Relaxed point defects in TiBeGe (P63/mmc)

Each is one defect in a periodic cell, named by the atoms that it adds and removes. Nearby atoms may have rearranged, and its site needn't be the most stable one. Unless it was free, the lattice is the bulk crystal's, which may come from another functional.

One Ti vacancy (Be16Ge16Ti15), relaxed in r2SCAN:
47
Lattice="-5.5689 -3.2152 -6.6785 -5.5689 -3.2152 6.6785 1.8563 9.6456 0" pbc="T T T"
Be -5.572 -1.074 -5.183
Ge -3.719 4.277 -5.136
Ge -5.562 1.064 -4.982
Be -3.703 2.132 -4.972
Ti -5.567 -3.214 -3.472
Ti -3.687 -0.044 -3.339
Ti -5.575 3.226 -3.339
Ti -1.856 3.215 -3.339
Ge -7.407 -4.277 -1.717
Be -7.431 -2.141 -1.722
Be -3.713 -2.144 -1.742
Ge -5.57 -1.095 -1.729
Be -5.564 1.057 -1.706
Ge -3.709 2.134 -1.697
Be -3.714 4.281 -1.722
Ge -1.876 5.369 -1.729
Be -9.266 -5.35 -1.503
Ge -1.859 -1.073 -1.529
Be -1.853 1.073 -1.496
Ge -7.413 2.144 -1.543
Ti -5.569 -3.215 0
Ti -9.222 -3.12 -0.002
Ti -7.367 -0.101 0
Ti -3.824 -0.004 0.002
Ti -5.457 3.219 -0.002
Ti -1.914 3.316 0
Ti -0.059 6.336 0.002
Ge -9.278 -5.357 1.529
Be -1.871 -1.08 1.503
Ge -1.868 1.072 1.543
Be -7.428 2.142 1.496
Be -7.424 -4.286 1.742
Ge -7.405 -2.154 1.729
Ge -3.731 -2.154 1.717
Be -5.568 -1.066 1.722
Ge -5.572 1.082 1.697
Be -3.717 2.158 1.706
Ge -3.712 4.31 1.729
Be -1.85 5.357 1.722
Ti -3.706 -0.011 3.339
Ti -1.856 3.215 3.339
Ti -5.594 3.26 3.339
Ti -5.571 -3.217 3.472
Be -5.579 1.083 4.972
Ge -3.719 2.151 4.982
Ge -5.563 -1.062 5.136
Be -3.71 4.289 5.183

One Be vacancy (Be15Ge16Ti16), relaxed in r2SCAN:
47
Lattice="-5.5689 -3.2152 -6.6785 -5.5689 -3.2152 6.6785 1.8563 9.6456 0" pbc="T T T"
Ge -5.569 0.88 -5.009
Be -3.759 2.113 -5.009
Ge -3.714 4.272 -5.009
Ti -5.564 3.197 -3.352
Ti -3.674 0.022 -3.324
Ti -1.859 3.207 -3.335
Ti -3.711 6.382 -3.331
Be -9.285 -5.36 -1.674
Be -7.423 -2.142 -1.696
Be -3.716 -2.145 -1.666
Ge -5.568 -1.071 -1.712
Be -5.572 1.069 -1.666
Ge -7.427 2.143 -1.67
Ge -3.718 2.142 -1.659
Be -3.718 4.284 -1.67
Ge -5.573 5.354 -1.68
Ge -1.858 5.358 -1.67
Ge -0.004 8.569 -1.659
Be -1.854 1.073 -1.644
Ti -9.243 -3.193 -0.015
Ti -5.577 -3.213 -0.004
Ti -7.428 -0.008 -0.004
Ti -3.713 0 0.014
Ti -9.28 3.167 -0.008
Ti -5.583 3.229 0.012
Ti -1.898 3.241 -0.008
Ti 0.005 6.412 0.012
Ge -9.447 -5.263 1.67
Be -7.475 -4.312 1.67
Ge -7.428 -2.145 1.67
Be -5.567 -1.071 1.67
Be -1.854 -1.025 1.67
Ge -5.573 1.085 1.67
Ge -1.698 1.163 1.67
Be -3.671 2.122 1.67
Be -7.433 2.194 1.67
Ge -3.726 4.293 1.67
Be -1.817 5.327 1.67
Ge -1.847 7.492 1.67
Ti -5.577 -3.213 3.343
Ti -3.713 0 3.325
Ti -5.583 3.229 3.327
Ti -1.898 3.241 3.347
Be -5.572 1.069 5.005
Ge -3.718 2.142 4.998
Be -3.718 4.284 5.009
Ge -5.568 -1.071 5.052

One Ge vacancy (Be16Ge15Ti16), relaxed in r2SCAN:
47
Lattice="-5.5689 -3.2152 -6.6785 -5.5689 -3.2152 6.6785 1.8563 9.6456 0" pbc="T T T"
Be -3.726 2.184 -4.967
Ge -3.709 4.333 -5.001
Be -5.577 -1.028 -4.872
Ge -5.577 1.108 -4.937
Ti -5.586 -3.156 -3.311
Ti -3.678 0.01 -3.313
Ti -5.575 3.324 -3.339
Ti -1.852 3.258 -3.327
Ge -7.436 -4.203 -1.668
Be -7.322 -2.024 -1.668
Be -3.82 -2.029 -1.668
Ge -1.855 -1.052 -1.668
Be -5.573 -0.943 -1.668
Be -1.894 1.129 -1.668
Ge -7.27 2.077 -1.668
Ge -3.874 2.089 -1.668
Be -7.421 4.276 -1.668
Be -3.725 4.285 -1.668
Ge -1.872 5.428 -1.668
Ti -9.296 -3.169 0.019
Ti -5.586 -3.156 -0.025
Ti -7.475 0.006 -0.012
Ti -3.678 0.01 -0.023
Ti -5.575 3.324 0.003
Ti -1.852 3.258 -0.009
Ti 0.01 6.46 0.009
Be -5.577 -1.028 1.536
Ge -5.577 1.108 1.601
Be -3.726 2.184 1.631
Ge -9.287 -5.314 1.683
Be -7.424 -4.245 1.673
Ge -7.433 -2.103 1.689
Ge -3.718 -2.099 1.659
Be -1.855 -1.03 1.669
Ge -1.864 1.112 1.653
Be -7.423 2.189 1.667
Ge -3.709 4.333 1.666
Be -1.854 5.404 1.675
Ti -3.727 0.046 3.324
Ti -5.559 3.245 3.334
Ti -5.565 -3.182 3.35
Ti -1.906 3.221 3.354
Ge -5.569 -1.042 5.011
Be -5.583 1.113 5.011
Ge -3.709 2.165 5.011
Be -3.679 4.34 5.011
Ti -5.565 -3.182 6.671
